Relaxed crystal structures

EuRu2P2 (I4/mmm), relaxed in PBE:
{"group": "I4/mmm", "cell": {"a": 4.051, "c": 10.502}, "sites": [["Eu", "2a", 0, 0, 0], ["Ru", "4d", 0, 0.5, 0.25], ["P", "4e", 0, 0, 0.3601]]}

CaCo2P2 (I4/mmm), no spin, relaxed in PBE:
{"group": "I4/mmm", "cell": {"a": 3.734, "c": 10.79}, "sites": [["Ca", "2a", 0, 0, 0], ["Co", "4d", 0, 0.5, 0.25], ["P", "4e", 0, 0, 0.3597]]}

EuP2N4 (I-4), relaxed in PBE:
{"group": "I-4", "cell": {"a": 5.111, "c": 6.959}, "sites": [["Eu", "2a", 0, 0, 0], ["P", "2b", 0, 0, 0.5], ["P", "2d", 0, 0.5, 0.75], ["N", "8g", 0.3877, 0.256, 0.1317]]}

EuP2N4 (Ama2), relaxed in PBE:
{"group": "Ama2", "cell": {"a": 8.201, "b": 8.449, "c": 4.988}, "sites": [["Eu", "4b", 0.25, 1.0021, 0.695], ["P", "8c", 0.0586, 0.1666, 0.1794], ["N", "4a", 0, 0, 0.0351], ["N", "4b", 0.25, 0.1649, 0.2808], ["N", "8c", 0.0496, 0.3078, 0.9533]]}

EuNi5P3 (Cmcm), relaxed in PBE:
{"group": "Cmcm", "cell": {"a": 3.601, "b": 11.702, "c": 11.511}, "sites": [["Eu", "4c", 0, 0.8397, 0.25], ["Ni", "4a", 0, 0, 0], ["Ni", "8f", 0, 0.5518, 0.1449], ["Ni", "8f", 0, 0.1988, 0.0687], ["P", "4c", 0, 0.1177, 0.25], ["P", "8f", 0, 0.382, 0.0407]]}

EuCo5P3 (Cmcm), relaxed in PBE:
{"group": "Cmcm", "cell": {"a": 3.6, "b": 11.463, "c": 11.346}, "sites": [["Eu", "4c", 0, 0.8405, 0.25], ["Co", "4a", 0, 0, 0], ["Co", "8f", 0, 0.5548, 0.1426], ["Co", "8f", 0, 0.1978, 0.0672], ["P", "4c", 0, 0.1112, 0.25], ["P", "8f", 0, 0.3825, 0.04]]}

EuIr5P3 (Cmcm), relaxed in PBE:
{"group": "Cmcm", "cell": {"a": 3.952, "b": 12.165, "c": 12.252}, "sites": [["Eu", "4c", 0, 0.8536, 0.25], ["Ir", "4a", 0, 0, 0], ["Ir", "8f", 0, 0.5666, 0.1392], ["Ir", "8f", 0, 0.2138, 0.077], ["P", "4c", 0, 0.1238, 0.25], ["P", "8f", 0, 0.3935, 0.0512]]}

EuNi2P2 (I4/mmm), relaxed in PBE:
{"group": "I4/mmm", "cell": {"a": 3.938, "c": 9.541}, "sites": [["Eu", "2a", 0, 0, 0], ["Ni", "4d", 0, 0.5, 0.25], ["P", "4e", 0, 0, 0.3734]]}
